Relaxed point defects in ZnSiP2 (Pna21)

Each is one defect in a periodic cell, named by the atoms that it adds and removes. Nearby atoms may have rearranged, and its site needn't be the most stable one. Unless it was free, the lattice is the bulk crystal's, which may come from another functional.

One P vacancy (P31Si16Zn16, charge +2, atomic moments summing to 0.4 μB), relaxed in r2SCAN:
63
Lattice="-6.456 -7.5699 6.2029 6.456 -7.5699 6.2029 -6.456 7.5699 6.2029" pbc="T T T"
P 0.624 -2.806 2.369
Si -0.472 -0.975 3.093
P -3.631 -2.863 5.355
P -0.446 -0.894 5.352
P -3.832 -6.575 5.472
P 2.611 -6.569 5.475
P -0.606 -4.768 5.477
P -3.841 1.012 5.475
Zn -5.896 -2.887 5.759
Si -5.959 -6.636 6.187
Si 0.488 -6.595 6.198
Si -2.733 -4.742 6.172
Si 3.681 -4.727 6.179
Zn 0.581 -2.833 6.21
Zn -2.638 -0.9 6.201
Si -5.972 0.964 6.182
Si -2.744 2.841 6.201
Zn -5.883 4.72 6.214
P -5.962 -6.703 8.449
P -2.806 -4.698 8.437
P 3.628 -4.643 8.433
P -5.993 0.891 8.444
P 0.439 -6.654 8.455
P -2.766 2.891 8.461
P 0.635 -10.347 8.581
P -2.621 -8.561 8.576
P 3.851 -8.531 8.576
P 0.595 -2.777 8.573
P -2.612 -0.957 8.564
Si -3.703 -10.399 9.294
Si 2.779 -10.379 9.281
Si -0.49 -8.512 9.276
Zn -3.783 -6.646 9.345
Zn 2.632 -6.617 9.315
Zn -0.564 -4.709 9.328
Si -0.465 -0.936 9.3
Si -7.043 -0.826 9.343
Zn -3.808 0.966 9.324
Zn -7.022 2.859 9.325
Zn -7.272 -5.08 9.414
Si -3.457 -2.829 9.359
P -0.487 -8.442 11.549
P -3.682 -10.445 11.551
P -10.141 -2.883 11.575
P -3.647 -2.875 11.562
P -6.918 -0.88 11.567
P -0.447 -0.904 11.557
P -0.636 -12.393 11.698
P -3.847 -6.564 11.69
P -7.056 -4.762 11.686
P -0.614 -4.773 11.682
Zn -2.677 -8.501 12.405
Si -5.972 -6.618 12.399
Si -2.739 -4.75 12.411
Zn -5.873 -2.821 12.403
Zn -9.121 -0.944 12.425
Zn -2.637 -0.9 12.422
P -5.994 -6.666 14.662
P -2.76 -4.681 14.665
P -2.655 -8.569 14.761
Si -3.743 -10.382 15.528
Zn -3.804 -6.599 15.524
Zn -7.023 -4.714 15.508

One interstitial P atom (P33Si16Zn16, charge -2, atomic moments summing to 0.3 μB), loosely relaxed in r2SCAN:
65
Lattice="-6.456 -7.5699 6.2029 6.456 -7.5699 6.2029 -6.456 7.5699 6.2029" pbc="T T T"
P 0.616 -2.748 2.367
Si -0.482 -0.914 3.075
P -3.705 -2.882 5.122
P -0.49 -0.894 5.341
P 2.617 -6.548 5.444
P -0.563 -4.743 5.419
P -3.837 0.965 5.482
Si -2.755 -4.781 5.766
Si 0.493 -6.586 6.179
Si -5.897 -6.55 6.189
Si 3.715 -4.726 6.179
Zn -5.846 -2.797 6.236
Zn 0.589 -2.802 6.194
Zn -2.686 -1.014 6.185
Si -5.963 0.995 6.212
Si -2.757 2.812 6.182
Zn -5.87 4.779 6.213
P -3.807 -4.401 7.593
P 0.48 -6.663 8.437
P 3.674 -4.669 8.448
P 0.537 -10.325 8.538
P 3.86 -8.495 8.528
P -5.951 -6.632 8.463
P -6.015 0.925 8.47
P -2.806 2.857 8.45
P -2.638 -8.584 8.554
P -5.874 -2.684 8.624
P 0.638 -2.74 8.559
P -2.63 -1.061 8.56
Si 2.707 -10.336 9.11
Zn -7.057 2.891 9.236
Si -3.715 -10.412 9.275
Si -0.504 -8.485 9.284
Zn 2.665 -6.622 9.319
P -2.644 -4.89 9.314
Zn -7.016 -4.664 9.274
Si -6.987 -0.899 9.327
Si -0.519 -0.936 9.31
Zn -3.796 0.872 9.285
Zn -0.365 -4.685 9.369
Si -3.707 -2.871 9.373
Zn -3.858 -6.878 9.529
P -3.671 -10.442 11.538
P -0.451 -8.415 11.545
P -10.133 -2.891 11.547
P -10.311 0.904 11.454
P -3.776 -2.732 11.644
P -6.949 -0.837 11.575
P -0.448 -0.843 11.567
P -0.596 -12.306 11.698
P -7.091 -4.781 11.66
P -0.551 -4.743 11.73
P -3.923 -6.642 11.822
Si -2.796 -4.677 12.229
Zn -2.634 -8.524 12.415
Si -6.042 -6.627 12.424
Zn -5.965 -2.815 12.405
Zn -9.144 -0.919 12.39
Zn -2.643 -0.857 12.41
P -2.803 -4.638 14.532
P -6.112 -6.641 14.665
P -2.629 -8.546 14.76
Zn -3.873 -6.617 15.32
Si -3.698 -10.377 15.487
Zn -7.07 -4.679 15.539

Zn in place of one P atom (P31Si16Zn17, charge +1), loosely relaxed in r2SCAN:
64
Lattice="-6.456 -7.5699 6.2029 6.456 -7.5699 6.2029 -6.456 7.5699 6.2029" pbc="T T T"
P 0.574 -2.77 2.386
Si -0.524 -1.01 3.31
P -3.706 -2.886 5.334
P -3.808 -6.565 5.382
P 2.602 -6.593 5.478
P -0.62 -4.779 5.46
P -0.524 -0.973 5.513
P -3.885 0.99 5.459
Si -5.941 -6.477 6.031
Si -2.756 -4.742 6.134
Si 3.699 -4.743 6.149
Zn -5.913 -2.824 6.148
Si 0.465 -6.62 6.171
Zn -2.743 -0.937 6.244
Si -6.013 0.974 6.175
Si -2.795 2.814 6.184
Zn -5.92 4.773 6.206
Zn 0.571 -2.9 6.257
Zn -6.08 -6.79 8.319
P 0.417 -6.67 8.434
P -2.856 -4.69 8.406
P 3.664 -4.729 8.427
P -6.027 0.893 8.44
P -2.825 2.871 8.436
P 0.593 -10.333 8.54
P -2.663 -8.594 8.536
P -5.841 -2.772 8.519
P 3.853 -8.566 8.599
P 0.576 -2.826 8.598
P -2.645 -1.001 8.591
Si -3.76 -10.428 9.294
Si 2.726 -10.394 9.28
Si -0.507 -8.517 9.269
Zn 2.616 -6.672 9.299
Zn -0.634 -4.751 9.31
Si -3.727 -2.829 9.303
Si -6.983 -0.95 9.276
Si -0.507 -0.965 9.289
Zn -3.835 0.926 9.322
Zn -7.063 2.839 9.296
Zn -3.542 -6.637 9.445
Zn -7.157 -4.455 9.422
P -0.484 -8.441 11.528
P -6.934 -0.901 11.534
P -0.443 -0.832 11.533
P -0.661 -12.264 11.563
P -3.719 -10.463 11.554
P -10.164 -2.902 11.555
P -3.693 -2.881 11.558
P -3.874 -6.593 11.724
P -7.096 -4.806 11.706
P -0.647 -4.755 11.674
Zn -2.662 -8.543 12.404
Si -6.018 -6.659 12.416
Si -2.773 -4.73 12.396
Zn -5.891 -2.834 12.389
Zn -9.139 -0.935 12.368
Zn -2.622 -0.934 12.425
P -2.807 -4.68 14.646
P -6.031 -6.671 14.663
P -2.651 -8.606 14.76
Zn -3.807 -6.647 15.448
Zn -7.075 -4.692 15.428
Si -3.739 -10.438 15.501

Zn in place of one P atom (P31Si16Zn17, charge +2, atomic moments summing to 0.6 μB), relaxed in r2SCAN:
64
Lattice="-6.456 -7.5699 6.2029 6.456 -7.5699 6.2029 -6.456 7.5699 6.2029" pbc="T T T"
P 0.628 -2.793 2.365
Si -0.464 -0.965 3.102
P -3.614 -2.877 5.365
P -0.437 -0.882 5.356
P -3.834 -6.569 5.465
P 2.624 -6.578 5.47
P -0.59 -4.766 5.462
P -3.826 1.001 5.48
Zn -5.876 -2.879 5.786
Si -5.953 -6.635 6.19
Si 0.496 -6.596 6.187
Si -2.708 -4.762 6.185
Si 3.687 -4.732 6.177
Zn 0.581 -2.833 6.21
Zn -2.623 -0.91 6.221
Si -5.96 0.97 6.194
Si -2.753 2.847 6.198
Zn -5.881 4.722 6.209
P 0.487 -6.667 8.449
P -2.677 -4.769 8.44
P 3.636 -4.625 8.433
P -5.948 -6.687 8.451
P -6.01 0.881 8.454
P -2.789 2.871 8.46
P 0.639 -10.346 8.571
P -2.609 -8.577 8.579
P 3.868 -8.536 8.572
P 0.592 -2.784 8.571
P -2.606 -1.016 8.574
Zn -5.849 -2.711 8.756
Si -3.701 -10.408 9.295
Si 2.783 -10.378 9.285
Si -0.472 -8.512 9.279
Zn -3.76 -6.648 9.332
Zn 2.668 -6.627 9.324
Zn -0.504 -4.732 9.33
Si -3.527 -2.926 9.291
Si -0.471 -0.943 9.299
Si -7.174 -0.814 9.316
Zn -3.805 0.91 9.316
Zn -7.017 2.859 9.311
Zn -7.253 -5.049 9.402
P -3.636 -2.892 11.546
P -3.681 -10.453 11.55
P -0.479 -8.437 11.561
P -10.138 -2.871 11.57
P -6.931 -0.869 11.556
P -0.441 -0.899 11.557
P -0.624 -12.381 11.703
P -3.836 -6.561 11.678
P -0.603 -4.776 11.681
P -7.059 -4.747 11.684
Zn -2.685 -8.5 12.397
Si -5.959 -6.603 12.389
Si -2.732 -4.747 12.409
Zn -5.848 -2.804 12.392
Zn -9.124 -0.936 12.434
Zn -2.634 -0.924 12.413
P -6.049 -6.647 14.646
P -2.759 -4.679 14.664
P -2.784 -8.497 14.755
Si -3.757 -10.363 15.524
Zn -3.884 -6.543 15.527
Zn -7.04 -4.687 15.501
